Relaxed structures from a DFT study of interstitial H near the interface of monoclinic HfO2(001) on amorphous SiO2

They can include metastable forms and reference structures, such as a clean host or a free molecule. Learned potentials proposed many of the starting structures, and made any amorphous part.

A periodic cell (HHf50O178Si39, charge -1), relaxed in HSE06:
268
Lattice="11.4649 0 0 0.1224 11.5557 0 0 0 26.6217" pbc="T T T"
O 10.501 1.839 0.112
O 0.526 4.094 0.061
O 2.876 8.66 0.105
O 7.936 8.844 0.107
O 3.455 11.338 0.097
O 1.179 6.748 0.22
O 6.155 4.168 0.31
O 2.777 2.312 0.515
O 9.63 5.308 0.525
O 0.584 9.32 0.526
O 7.457 0.264 0.628
Hf 5.687 11.419 0.689
O 5.444 7.03 0.77
Hf 3.536 6.795 0.967
Hf 9.992 9.028 0.984
Hf 0.782 2.244 1.234
Hf 7.752 4.5 1.257
Hf 9.121 0.804 1.42
Hf 4.726 3.209 1.401
Hf 0.124 5.599 1.597
Hf 2.404 10.115 1.568
Hf 6.813 8.006 1.686
O 1.194 0.331 1.785
O 8.306 2.697 1.81
O 3.609 4.913 1.759
O 5.843 9.744 1.886
O 10.621 7.365 2.006
O 5.465 1.459 2.36
O 10.123 10.702 2.403
O 0.903 3.788 2.549
O 7.737 6.181 2.465
O 3.279 8.368 2.576
O 10.817 1.757 2.743
O 8.61 8.682 2.721
O 6.295 4.03 2.824
O 1.675 6.283 2.824
O 3.852 10.976 2.79
O 3.541 2.868 3.231
O 10.325 5.133 3.232
O 8.146 0.576 3.294
O 1.246 9.755 3.279
O 5.886 7.599 3.497
Hf 0.209 0.016 3.669
Hf 7.139 2.307 3.697
Hf 2.614 4.631 3.709
Hf 9.488 6.985 3.72
Hf 4.829 9.364 3.76
Hf 3.962 1.068 4.043
Hf 1.764 7.945 4.147
Hf 8.658 10.313 4.114
Hf 10.853 3.366 4.17
Hf 6.309 5.702 4.185
O 1.929 0.803 4.416
O 8.848 3.068 4.493
O 4.314 5.407 4.476
O 6.646 10.054 4.452
O 11.22 7.577 4.565
O 5.855 1.334 5.03
O 1.303 3.655 5.104
O 8.211 5.949 5.115
O 10.542 10.573 5.054
O 3.638 8.271 5.165
O 11.149 1.485 5.341
O 6.598 3.795 5.378
O 2.064 6.095 5.413
O 8.949 8.401 5.371
O 4.37 10.74 5.352
O 3.587 2.058 5.903
O 1.356 8.984 5.925
O 8.275 11.292 5.936
O 10.491 4.393 5.958
O 5.95 6.598 6.05
Hf 1.585 1.75 6.303
Hf 6.271 10.973 6.307
Hf 8.472 4.07 6.351
Hf 3.921 6.372 6.387
Hf 10.845 8.634 6.356
Hf 9.897 0.432 6.729
Hf 5.31 2.768 6.724
Hf 0.766 5.081 6.802
Hf 7.693 7.36 6.802
Hf 3.095 9.675 6.765
O 8.935 2.234 7.091
O 4.354 4.546 7.137
O 6.692 9.127 7.085
O 2.124 11.461 7.05
O 11.313 6.874 7.23
O 6.192 1.062 7.642
O 1.642 3.364 7.714
O 10.874 10.283 7.662
O 8.564 5.662 7.762
O 3.988 7.97 7.766
O 4.777 10.531 7.934
O 0.092 1.299 7.955
O 7.008 3.639 7.981
O 2.443 5.925 8.04
O 9.346 8.2 8.031
O 8.839 0.106 8.528
O 4.271 2.446 8.535
O 2.002 9.32 8.521
O 11.159 4.733 8.606
O 6.655 7.046 8.672
Hf 7.9 1.893 8.898
Hf 5.657 8.816 8.943
Hf 1.068 11.132 8.907
Hf 3.313 4.218 8.985
Hf 10.222 6.526 9.084
Hf 4.695 0.619 9.301
Hf 0.144 2.919 9.393
Hf 7.096 5.219 9.447
Hf 9.383 9.842 9.379
Hf 2.479 7.565 9.469
O 2.691 0.272 9.667
O 7.384 9.556 9.691
O 9.616 2.532 9.783
O 5.078 4.9 9.861
O 0.522 7.108 9.93
O 6.585 0.871 10.218
O 11.261 10.142 10.24
O 2.025 3.187 10.312
O 8.938 5.456 10.392
O 4.424 7.744 10.386
O 7.326 3.325 10.525
O 5.128 10.236 10.511
O 0.439 1.004 10.577
O 2.818 5.615 10.644
O 9.698 7.95 10.73
O 4.312 1.611 11.077
O 2.111 8.817 11.121
O 8.966 10.925 11.135
O 11.251 3.93 11.223
Hf 2.314 1.209 11.534
O 6.694 6.104 11.513
Hf 9.186 3.588 11.614
Hf 4.699 5.913 11.638
Hf 7.045 10.446 11.595
Hf 0.115 8.255 11.737
Hf 6.166 2.203 11.82
Hf 3.86 9.462 11.909
Hf 10.726 11.52 11.909
Hf 1.539 4.591 12.038
O 7.489 8.727 12.335
O 3.002 11.127 12.341
Hf 8.41 7.013 12.354
O 9.726 1.803 12.54
O 5.019 3.844 12.523
O 1.456 6.882 12.624
O 7.114 0.629 12.787
O 2.534 2.887 12.849
O 11.043 9.807 12.777
O 7.699 2.894 13.015
O 4.02 7.685 12.985
O 9.292 4.958 13.072
O 5.437 10.457 13.095
O 0.685 0.635 13.204
O 10.47 7.05 13.164
O 3.282 5.38 13.275
Si 3.993 3.075 13.549
Si 8.42 1.418 13.594
O 4.746 1.565 13.615
O 0.433 4.754 13.644
Si 2.735 6.874 13.603
H 9.095 0.061 13.804
Si 10.546 5.558 13.919
Si 5.081 0.031 14.236
O 8.06 6.927 14.349
O 1.679 9.808 14.301
Si 0.903 11.267 14.513
O 3.874 3.504 15.058
O 2.393 7.397 15.097
O 4.033 10.983 15.144
O 8.227 1.775 15.241
O 10.939 10.973 15.234
O 6.212 0.27 15.346
O 10.374 5.338 15.521
O 9.05 9.052 15.543
Si 1.683 8.781 15.564
O 1.647 0.437 15.7
Si 8.247 7.644 15.756
O 0.145 8.559 15.974
Si 10.431 9.683 16.057
Si 6.953 1.436 16.176
Si 2.977 11.115 16.332
O 5.997 2.75 16.429
O 6.801 7.893 16.415
Si 4.609 3.583 16.477
O 2.48 9.605 16.724
O 4.756 5.165 16.767
O 9.013 6.842 16.976
Si 10.233 5.792 17.057
O 3.541 2.979 17.52
O 3.45 0.323 17.616
O 0.141 6.489 17.553
O 4.596 7.718 17.643
O 10.246 10.13 17.582
O 7.227 0.807 17.658
Si 6.101 8.337 17.778
Si 4.202 6.163 17.916
O 6.321 9.922 17.879
O 2.624 6.031 18.143
O 9.999 4.633 18.214
Si 3.086 1.707 18.378
O 1.506 1.723 18.683
Si 7.038 11.132 18.679
Si 1.179 6.342 18.766
Si 10.053 10.56 19.102
O 4.98 5.674 19.245
O 6.66 7.709 19.182
O 10.76 0.356 19.379
O 8.46 10.734 19.372
O 1.236 7.696 19.626
O 3.951 1.773 19.727
Si 10.703 4.347 19.676
O 0.652 5.139 19.71
Si 0.387 1.449 19.821
O 5.953 11.451 19.834
O 11.006 2.803 19.998
Si 6.141 6.447 20.043
O 10.706 9.417 20.053
O 7.376 5.463 20.317
Si 0.701 8.897 20.53
O 1.82 10.078 20.46
Si 4.813 0.807 20.677
O 9.787 4.847 20.919
O 1.179 0.965 21.171
O 5.816 1.72 21.542
Si 8.323 5.017 21.544
O 5.458 6.835 21.473
O 3.804 11.527 21.526
Si 2.201 11.212 21.566
O 5.217 4.209 21.991
O 7.738 3.603 22.144
O 0.576 8.444 22.084
Si 6.238 3.014 22.381
Si 5.031 5.716 22.561
O 8.298 6.199 22.677
O 1.725 10.6 23.013
O 3.543 5.846 23.112
Si 0.759 9.33 23.42
O 6.006 5.855 23.842
O 6.061 2.501 23.915
O 10.787 9.822 23.947
Si 7.401 6.622 23.977
O 7.121 8.183 24.246
O 10.139 0.705 24.338
O 11.243 2.988 24.427
O 1.708 4.689 24.369
O 8.29 10.414 24.494
O 3.532 1.449 24.595
Si 3.216 5.194 24.568
O 1.342 8.421 24.616
O 10.711 5.504 24.764
Si 9.816 10.768 24.804
Si 4.806 2.45 24.91
O 4.138 3.907 24.932
Si 0.333 4.364 25.075
Si 11.1 1.615 25.217
O 8.152 6.04 25.29
Si 7.278 9.424 25.296
O 1.135 1.076 25.675
O 3.443 6.236 25.718
O 5.952 10.215 25.712
Si 9.685 6.222 25.779
Si 2.768 1.107 25.988
O 10.143 7.727 26.012
Si 1.379 8.23 26.212
O 5.208 1.845 26.376
O 9.976 10.765 26.418

A periodic cell (HHf50O178Si39, charge -1), relaxed in HSE06:
268
Lattice="11.4649 0 0 0.1224 11.5557 0 0 0 26.6217" pbc="T T T"
O 10.508 1.857 0.121
O 0.531 4.107 0.07
O 2.898 8.665 0.141
O 7.947 8.85 0.11
O 3.468 11.351 0.105
O 1.184 6.763 0.233
O 6.178 4.174 0.303
O 2.798 2.327 0.515
O 9.639 5.336 0.517
O 0.604 9.339 0.545
O 7.479 0.276 0.627
Hf 5.711 11.434 0.673
O 5.448 7.035 0.807
Hf 3.538 6.8 1.011
Hf 10.007 9.044 0.993
Hf 0.797 2.26 1.237
Hf 7.768 4.518 1.258
Hf 9.138 0.82 1.428
Hf 4.744 3.215 1.385
Hf 0.135 5.615 1.601
Hf 2.424 10.132 1.589
Hf 6.822 8.029 1.694
O 1.216 0.351 1.798
O 8.321 2.713 1.811
O 3.629 4.908 1.772
O 5.849 9.768 1.889
O 10.637 7.384 2.014
O 5.483 1.474 2.345
O 10.14 10.72 2.416
O 7.752 6.201 2.466
O 0.919 3.805 2.552
O 3.297 8.389 2.607
O 10.833 1.774 2.741
O 8.623 8.703 2.731
O 6.309 4.05 2.818
O 1.706 6.303 2.814
O 3.862 10.99 2.817
O 3.559 2.875 3.236
O 10.341 5.154 3.233
O 8.161 0.594 3.301
O 1.255 9.77 3.287
O 5.911 7.627 3.515
Hf 0.221 0.033 3.675
Hf 7.151 2.327 3.692
Hf 2.636 4.643 3.708
Hf 9.505 7.006 3.727
Hf 4.846 9.384 3.781
Hf 3.975 1.083 4.053
Hf 8.672 10.333 4.126
Hf 10.871 3.383 4.167
Hf 6.327 5.721 4.182
Hf 1.783 7.964 4.16
O 1.944 0.806 4.433
O 8.862 3.092 4.482
O 4.332 5.438 4.47
O 6.663 10.075 4.464
O 11.237 7.595 4.579
O 5.87 1.353 5.032
O 1.32 3.672 5.102
O 8.227 5.971 5.109
O 10.559 10.59 5.073
O 3.656 8.29 5.188
O 11.158 1.503 5.329
O 6.607 3.81 5.366
O 2.082 6.118 5.403
O 8.969 8.425 5.384
O 4.39 10.755 5.381
O 3.601 2.065 5.913
O 1.374 9.02 5.93
O 8.289 11.308 5.948
O 10.507 4.416 5.95
O 5.972 6.612 6.059
Hf 1.595 1.759 6.306
Hf 8.485 4.09 6.334
Hf 6.29 10.992 6.325
Hf 3.942 6.397 6.382
Hf 10.865 8.667 6.367
Hf 9.912 0.458 6.737
Hf 5.329 2.774 6.721
Hf 0.782 5.108 6.787
Hf 7.71 7.393 6.807
Hf 3.106 9.7 6.795
O 8.939 2.249 7.075
O 4.352 4.545 7.107
O 6.716 9.16 7.107
O 2.151 11.487 7.094
O 11.352 6.915 7.239
O 6.208 1.077 7.653
O 1.653 3.39 7.705
O 8.585 5.688 7.743
O 10.894 10.307 7.697
O 4.014 7.988 7.787
O 0.099 1.323 7.914
O 7.023 3.662 7.951
O 2.465 5.953 8.017
O 4.796 10.542 7.979
O 9.373 8.225 8.06
O 2.005 9.326 8.534
O 8.873 0.141 8.554
O 4.288 2.449 8.554
O 11.182 4.784 8.58
O 6.691 7.091 8.671
Hf 7.904 1.92 8.892
Hf 3.332 4.234 8.947
Hf 1.047 11.146 8.941
Hf 5.696 8.855 8.983
Hf 10.267 6.561 9.083
Hf 4.7 0.622 9.343
Hf 0.127 2.935 9.356
Hf 7.14 5.248 9.395
Hf 9.426 9.878 9.424
Hf 2.548 7.581 9.452
O 2.693 0.234 9.723
O 9.602 2.623 9.741
O 7.412 9.593 9.736
O 5.116 4.952 9.766
O 0.568 7.132 9.98
O 6.607 0.888 10.235
O 2.035 3.176 10.286
O 8.972 5.515 10.347
O 11.315 10.083 10.322
O 4.465 7.77 10.396
O 0.382 1.073 10.476
O 7.326 3.374 10.5
O 2.857 5.612 10.591
O 5.138 10.236 10.602
O 9.751 8 10.798
O 4.317 1.564 11.12
O 2.202 8.823 11.116
O 11.264 4.001 11.162
O 9.019 10.923 11.154
Hf 2.251 1.323 11.457
O 6.758 6.149 11.473
Hf 9.184 3.695 11.58
Hf 4.775 5.899 11.568
Hf 7.076 10.503 11.642
Hf 0.212 8.289 11.706
Hf 6.199 2.231 11.829
Hf 1.54 4.623 11.978
Hf 3.905 9.378 12.028
Hf 10.529 0.124 12.123
O 5.096 3.927 12.411
Hf 8.425 7.07 12.376
O 7.477 8.779 12.397
O 9.797 2.014 12.521
O 2.849 11.086 12.455
O 1.553 6.85 12.576
O 7.157 0.686 12.82
O 2.583 2.95 12.794
O 0.231 10.018 12.923
O 0.866 0.799 12.964
O 7.731 2.961 12.997
O 9.351 5.086 13.03
O 4.153 7.534 12.952
O 5.369 10.577 13.146
O 3.331 5.266 13.204
O 10.543 7.179 13.193
Si 4.021 3.289 13.488
Si 1.556 10.864 13.545
Si 8.492 1.495 13.614
O 4.864 1.769 13.582
O 0.461 4.807 13.604
Si 2.827 6.766 13.573
O 9.372 0.089 13.732
Si 10.609 5.654 13.906
O 2.354 9.301 13.918
Si 5.096 0.234 14.223
O 8.025 6.909 14.35
O 3.969 3.642 15.024
O 2.535 7.102 15.124
O 3.915 11.512 15.099
O 8.217 1.859 15.244
O 1.449 11.28 15.157
H 10.489 10.73 15.335
O 6.224 0.306 15.355
Si 1.968 8.611 15.373
O 10.455 5.428 15.505
O 0.401 8.592 15.686
Si 8.186 7.427 15.849
O 9.228 8.657 15.883
Si 10.568 9.514 16.102
Si 2.757 11.067 16.09
Si 6.965 1.475 16.187
O 6.752 7.868 16.428
O 5.989 2.764 16.483
Si 4.599 3.592 16.49
O 2.771 9.484 16.473
O 4.729 5.142 16.913
O 8.704 6.379 17.01
Si 10.14 5.655 17.071
O 2.742 0.328 17.445
O 3.452 2.911 17.394
O 4.517 7.726 17.62
O 7.248 0.81 17.651
O 11.349 6.573 17.664
O 10.694 9.901 17.672
Si 6.018 8.349 17.761
O 6.26 9.942 17.831
Si 4.073 6.197 17.949
O 2.471 6.075 18.048
O 10.067 4.408 18.147
Si 2.905 1.695 18.271
Si 7.096 11.088 18.621
O 1.432 2.007 18.823
Si 1.05 6.349 18.76
Si 10.187 10.495 19.068
O 8.567 10.612 19.138
O 6.544 7.759 19.194
O 10.796 0.36 19.327
O 3.984 1.49 19.432
O 4.752 5.808 19.365
Si 10.664 4.279 19.677
O 0.603 5.093 19.684
O 1.178 7.665 19.665
Si 0.345 1.475 19.894
O 6.121 11.394 19.886
Si 6.012 6.518 20.074
O 10.9 2.771 20.192
O 10.725 9.468 20.206
O 7.234 5.496 20.28
O 1.871 10.023 20.478
Si 4.844 0.745 20.559
Si 0.717 8.877 20.591
O 9.68 4.909 20.8
O 1.185 0.911 21.181
O 5.703 1.835 21.367
Si 8.232 5.048 21.467
O 5.436 6.919 21.545
O 3.843 11.521 21.472
Si 2.246 11.181 21.557
O 5.155 4.279 21.997
O 7.668 3.625 22.064
O 0.634 8.414 22.141
Si 6.162 3.048 22.297
Si 5.007 5.775 22.605
O 8.251 6.211 22.622
O 1.795 10.588 23.021
O 3.528 5.911 23.173
Si 0.815 9.336 23.449
O 6.006 2.454 23.807
O 6.005 5.869 23.873
Si 7.406 6.633 23.955
O 10.847 9.846 23.97
O 7.135 8.194 24.237
O 10.149 0.717 24.346
O 11.233 3.007 24.438
O 1.731 4.66 24.387
O 8.33 10.406 24.493
O 3.515 1.451 24.588
Si 3.226 5.194 24.602
O 1.391 8.434 24.649
O 10.751 5.537 24.767
Si 9.849 10.775 24.813
Si 4.805 2.439 24.87
O 4.169 3.91 24.918
Si 0.344 4.375 25.084
Si 11.102 1.633 25.226
O 8.19 6.054 25.248
Si 7.303 9.428 25.29
O 1.138 1.098 25.692
O 5.979 10.229 25.702
O 3.446 6.206 25.778
Si 9.708 6.248 25.77
Si 2.775 1.117 25.993
O 10.159 7.754 26.015
Si 1.402 8.245 26.241
O 5.232 1.849 26.337
O 9.997 10.779 26.429

A periodic cell (Hf50O178Si39), relaxed in r2SCAN:
267
Lattice="11.4649 0 0 0.1224 11.5557 0 0 0 26.6217" pbc="T T T"
O 10.49 1.857 0.134
O 0.533 4.1 0.068
O 2.866 8.65 0.07
O 7.935 8.857 0.14
O 3.45 11.339 0.106
O 1.141 6.762 0.165
O 6.176 4.18 0.333
O 2.792 2.314 0.526
O 9.638 5.323 0.532
O 0.587 9.335 0.483
O 7.453 0.269 0.656
Hf 5.679 11.424 0.722
O 5.442 7.045 0.786
Hf 3.53 6.797 0.971
Hf 10.003 9.032 0.986
Hf 0.788 2.247 1.239
Hf 7.782 4.497 1.279
Hf 9.13 0.795 1.43
Hf 4.743 3.203 1.393
Hf 2.409 10.104 1.55
Hf 0.143 5.61 1.583
Hf 6.829 7.996 1.704
O 1.201 0.325 1.791
O 8.323 2.692 1.847
O 3.634 4.906 1.769
O 5.88 9.745 1.927
O 10.642 7.373 2.016
O 5.488 1.461 2.381
O 10.143 10.699 2.421
O 7.761 6.176 2.491
O 0.929 3.793 2.554
O 3.306 8.379 2.575
O 10.831 1.76 2.759
O 1.71 6.297 2.802
O 8.627 8.679 2.755
O 3.872 10.978 2.794
O 6.316 4.028 2.861
O 10.342 5.127 3.239
O 8.158 0.562 3.326
O 3.561 2.859 3.252
O 1.254 9.739 3.276
O 5.902 7.585 3.529
Hf 0.225 0.01 3.671
Hf 7.16 2.302 3.727
Hf 2.64 4.627 3.704
Hf 9.51 6.98 3.735
Hf 4.856 9.362 3.773
Hf 3.992 1.061 4.056
Hf 1.795 7.945 4.144
Hf 8.684 10.303 4.133
Hf 10.876 3.364 4.171
Hf 6.34 5.693 4.206
O 1.958 0.787 4.427
O 8.873 3.047 4.535
O 4.343 5.389 4.502
O 6.675 10.027 4.5
O 11.253 7.559 4.58
O 5.891 1.306 5.077
O 1.331 3.636 5.109
O 8.245 5.926 5.147
O 10.57 10.552 5.073
O 3.675 8.241 5.187
O 11.161 1.468 5.341
O 6.622 3.77 5.437
O 2.083 6.08 5.421
O 8.976 8.38 5.411
O 4.397 10.721 5.386
O 3.622 2.039 5.939
O 1.394 8.979 5.936
O 10.522 4.378 5.989
O 8.303 11.277 5.989
O 5.982 6.577 6.097
Hf 1.609 1.736 6.298
Hf 6.304 10.938 6.349
Hf 8.502 4.047 6.389
Hf 3.954 6.343 6.4
Hf 10.881 8.616 6.367
Hf 9.932 0.421 6.743
Hf 5.349 2.717 6.766
Hf 0.801 5.069 6.799
Hf 7.729 7.334 6.833
Hf 3.146 9.639 6.78
O 6.735 9.1 7.143
O 2.174 11.434 7.061
O 8.986 2.225 7.167
O 4.396 4.507 7.162
O 11.347 6.86 7.259
O 6.257 1.019 7.73
O 1.674 3.359 7.719
O 10.916 10.269 7.678
O 8.614 5.639 7.81
O 4.053 7.933 7.818
O 0.131 1.295 7.913
O 4.819 10.497 7.998
O 7.048 3.608 8.063
O 2.482 5.912 8.052
O 9.38 8.186 8.077
O 2.038 9.268 8.527
O 8.912 0.096 8.613
O 4.314 2.391 8.6
O 11.187 4.73 8.647
O 6.718 7.023 8.75
Hf 1.115 11.09 8.867
Hf 7.936 1.866 8.971
Hf 3.365 4.189 8.982
Hf 5.712 8.791 9.016
Hf 10.249 6.509 9.107
Hf 4.785 0.563 9.379
Hf 0.146 2.899 9.361
Hf 9.427 9.815 9.41
Hf 7.144 5.183 9.508
Hf 2.575 7.534 9.476
O 2.762 0.195 9.697
O 7.43 9.575 9.745
O 9.647 2.466 9.896
O 5.126 4.864 9.885
O 0.577 7.12 9.956
O 2.047 3.121 10.288
O 11.334 10.065 10.258
O 6.697 0.796 10.367
O 0.446 0.984 10.407
O 9 5.419 10.463
O 4.479 7.695 10.475
O 2.862 5.541 10.641
O 5.155 10.178 10.627
O 7.37 3.282 10.656
O 9.751 7.944 10.776
O 2.212 8.831 11.114
O 4.405 1.523 11.167
O 11.292 3.814 11.282
O 9.095 10.772 11.284
Hf 2.354 1.306 11.404
O 6.735 6.046 11.564
Hf 9.236 3.535 11.735
Hf 4.74 5.833 11.685
Hf 0.213 8.252 11.675
Hf 7.108 10.407 11.689
Hf 10.713 0.084 11.825
Hf 6.307 2.107 11.99
Hf 1.568 4.56 12.051
Hf 3.91 9.34 12.052
Hf 8.45 6.968 12.36
O 7.452 8.649 12.353
O 1.513 6.82 12.49
O 2.937 11.107 12.484
O 5.132 3.805 12.569
O 9.805 1.684 12.725
O 0.897 0.837 12.844
O 2.632 2.889 12.807
O 0.259 10.087 12.777
O 7.373 0.468 13.007
O 9.372 4.994 13.112
O 4.053 7.563 13.078
O 7.824 2.788 13.166
O 10.553 7.139 13.161
O 5.448 10.482 13.18
O 3.272 5.309 13.297
Si 1.581 10.933 13.493
Si 4.057 3.064 13.567
Si 2.681 6.798 13.625
O 4.844 1.557 13.681
O 0.48 4.799 13.665
Si 8.605 1.261 13.859
O 2.21 9.36 13.927
Si 10.621 5.649 13.95
Si 5.094 0.025 14.358
O 8.116 6.948 14.351
O 9.787 11.366 14.372
O 3.872 3.48 15.073
O 2.033 7.195 15.078
O 1.52 11.499 15.056
O 3.999 11.032 15.226
Si 1.507 8.744 15.297
O 11.392 9.143 15.285
O 8.293 1.709 15.431
O 6.216 0.274 15.468
O 8.793 9.231 15.497
Si 10.091 10.189 15.513
O 10.456 5.521 15.551
Si 8.182 7.746 15.736
Si 2.663 11.021 16.111
Si 6.939 1.463 16.294
O 6.043 2.825 16.41
O 6.708 7.885 16.376
Si 4.63 3.621 16.48
O 2.243 9.498 16.541
O 4.756 5.21 16.738
O 9.01 7.032 16.962
O 10.307 10.732 17.047
Si 10.245 6.009 17.074
O 2.762 0.408 17.365
O 3.592 2.987 17.524
O 0.117 6.798 17.57
O 4.511 7.772 17.602
Si 6.024 8.38 17.739
O 7.111 0.892 17.802
O 6.262 9.972 17.833
Si 4.152 6.206 17.873
O 2.569 6.018 18.029
O 10.006 4.822 18.194
Si 2.977 1.717 18.279
Si 1.198 6.469 18.736
Si 10.187 10.731 18.673
Si 7.074 11.088 18.694
O 1.518 2.087 18.819
O 8.602 10.663 19.077
O 10.813 0.506 19.218
O 4.898 5.742 19.232
O 6.579 7.77 19.154
O 4.051 1.375 19.406
O 10.94 9.499 19.444
O 1.448 7.772 19.64
Si 10.671 4.49 19.67
O 0.621 5.28 19.675
Si 0.351 1.614 19.83
O 10.907 2.933 20.023
Si 6.069 6.511 20.032
O 6.132 11.285 20.011
O 7.314 5.533 20.297
Si 0.767 9.051 20.331
O 1.885 10.231 20.381
Si 4.872 0.721 20.615
O 9.746 4.998 20.9
O 1.125 1.057 21.173
O 5.769 1.84 21.346
Si 8.272 5.094 21.522
O 5.408 6.895 21.474
Si 2.198 11.324 21.549
O 3.687 0.079 21.561
O 0.415 8.69 21.894
O 5.169 4.268 21.967
O 7.697 3.663 22.099
Si 6.192 3.055 22.298
Si 4.995 5.768 22.561
O 8.252 6.255 22.677
O 1.703 10.668 22.975
O 3.511 5.883 23.131
Si 0.705 9.402 23.331
O 6.007 2.453 23.807
O 5.972 5.877 23.85
O 10.752 9.856 23.944
Si 7.369 6.639 23.996
O 7.092 8.197 24.285
O 10.105 0.731 24.359
O 11.222 3.003 24.437
O 1.712 4.667 24.374
O 1.306 8.453 24.523
O 8.258 10.44 24.531
O 3.514 1.44 24.594
Si 3.218 5.181 24.571
O 10.713 5.523 24.765
Si 9.789 10.792 24.82
Si 4.806 2.43 24.875
O 4.16 3.901 24.917
Si 0.329 4.375 25.078
Si 11.081 1.632 25.231
O 8.139 6.039 25.297
Si 7.26 9.435 25.33
O 1.12 1.09 25.694
O 3.445 6.207 25.741
Si 9.677 6.234 25.776
O 5.927 10.215 25.758
Si 2.759 1.108 25.991
O 10.121 7.749 26.005
Si 1.367 8.244 26.136
O 5.234 1.848 26.353
O 9.967 10.785 26.44
